Relaxed surfaces of VHfFO4 (P4/n)

Miller indices refer to the conventional cell with roughly a = 6.7 Å, c = 4.1 Å. A slab's termination, or an adsorbate's site, needn't be the most stable one. Unless it was free, the lattice is the bulk crystal's, which may come from another functional.

A (001) slab (4 F, 4 Hf, 16 O and 4 V atoms), relaxed in r2SCAN+rVV10:
28
Lattice="6.6731 0 0 0 6.6731 0 0 0 25.5382" pbc="T T F"
F 5.005 5.005 7.329
Hf 5.005 5.005 9.205
O 5.305 0.326 9.574
O 4.705 3.01 9.574
O 0.326 4.705 9.574
O 3.01 5.305 9.574
V 5.005 1.668 10.554
V 1.668 5.005 10.554
O 3.606 1.367 11.515
O 6.404 1.97 11.515
O 1.97 3.606 11.515
O 1.367 6.404 11.515
F 5.005 5.005 11.563
Hf 1.668 1.668 12.023
Hf 5.005 5.005 13.515
O 5.306 0.269 14.023
F 1.668 1.668 13.976
O 4.704 3.067 14.023
O 0.269 4.704 14.023
O 3.067 5.306 14.023
V 5.005 1.668 14.985
V 1.668 5.005 14.985
O 3.663 1.368 15.964
O 6.347 1.969 15.964
O 1.969 3.663 15.964
O 1.368 6.347 15.964
Hf 1.668 1.668 16.333
F 1.668 1.668 18.209

A (001) slab with H added as an adsorbate (4 F, 1 H, 4 Hf, 16 O and 4 V atoms, net moment 1 μB), relaxed in r2SCAN+rVV10 with the first 20 atoms held:
29
Lattice="6.6731 0 0 0 6.6731 0 0 0 25.5382" pbc="T T F"
F 5.005 5.005 6.079
Hf 5.005 5.005 7.955
O 5.305 0.326 8.324
O 4.705 3.01 8.324
O 0.326 4.705 8.324
O 3.01 5.305 8.324
V 5.005 1.668 9.304
V 1.668 5.005 9.304
O 3.606 1.367 10.265
O 6.404 1.97 10.265
O 1.97 3.606 10.265
F 5.005 5.005 10.313
O 1.367 6.404 10.265
Hf 1.668 1.668 10.773
Hf 5.005 5.005 12.265
F 1.668 1.668 12.726
O 5.306 0.269 12.773
O 4.704 3.067 12.773
O 0.269 4.704 12.773
O 3.067 5.306 12.773
V 4.999 1.667 13.731
V 1.665 5.028 13.705
O 3.645 1.354 14.697
O 6.35 1.956 14.706
O 1.973 3.731 14.89
O 1.347 6.332 15.032
Hf 1.687 1.828 15.108
H 1.388 5.928 15.911
F 1.678 1.658 16.992

A (001) slab (4 F, 4 Hf, 16 O and 4 V atoms), relaxed in HSE06+D4 with the first 20 atoms held:
28
Lattice="6.6731 0 0 0 6.6731 0 0 0 25.5382" pbc="T T F"
F 5.005 5.005 6.079
Hf 5.005 5.005 7.955
O 5.305 0.326 8.324
O 4.705 3.01 8.324
O 0.326 4.705 8.324
O 3.01 5.305 8.324
V 5.005 1.668 9.304
V 1.668 5.005 9.304
O 3.606 1.367 10.265
O 6.404 1.97 10.265
O 1.97 3.606 10.265
F 5.005 5.005 10.313
O 1.367 6.404 10.265
Hf 1.668 1.668 10.773
Hf 5.005 5.005 12.265
F 1.668 1.668 12.726
O 5.306 0.269 12.773
O 4.704 3.067 12.773
O 0.269 4.704 12.773
O 3.067 5.306 12.773
V 5.005 1.668 13.718
V 1.668 5.005 13.718
O 3.667 1.386 14.686
O 6.342 1.951 14.686
O 1.951 3.667 14.686
O 1.386 6.342 14.686
Hf 1.668 1.668 15.072
F 1.668 1.668 16.95

A (001) slab with H added as an adsorbate (4 F, 1 H, 4 Hf, 16 O and 4 V atoms, net moment 1 μB), relaxed in HSE06+D4 with the first 20 atoms held:
29
Lattice="6.6731 0 0 0 6.6731 0 0 0 25.5382" pbc="T T F"
F 5.005 5.005 6.079
Hf 5.005 5.005 7.955
O 5.305 0.326 8.324
O 4.705 3.01 8.324
O 0.326 4.705 8.324
O 3.01 5.305 8.324
V 5.005 1.668 9.304
V 1.668 5.005 9.304
O 3.606 1.367 10.265
O 6.404 1.97 10.265
O 1.97 3.606 10.265
F 5.005 5.005 10.313
O 1.367 6.404 10.265
Hf 1.668 1.668 10.773
Hf 5.005 5.005 12.265
F 1.668 1.668 12.726
O 5.306 0.269 12.773
O 4.704 3.067 12.773
O 0.269 4.704 12.773
O 3.067 5.306 12.773
V 5.001 1.667 13.716
V 1.667 5.019 13.689
O 3.654 1.379 14.673
O 6.346 1.936 14.68
O 1.951 3.725 14.873
O 1.376 6.33 15.009
Hf 1.687 1.826 15.108
H 1.416 5.918 15.88
F 1.677 1.66 16.994
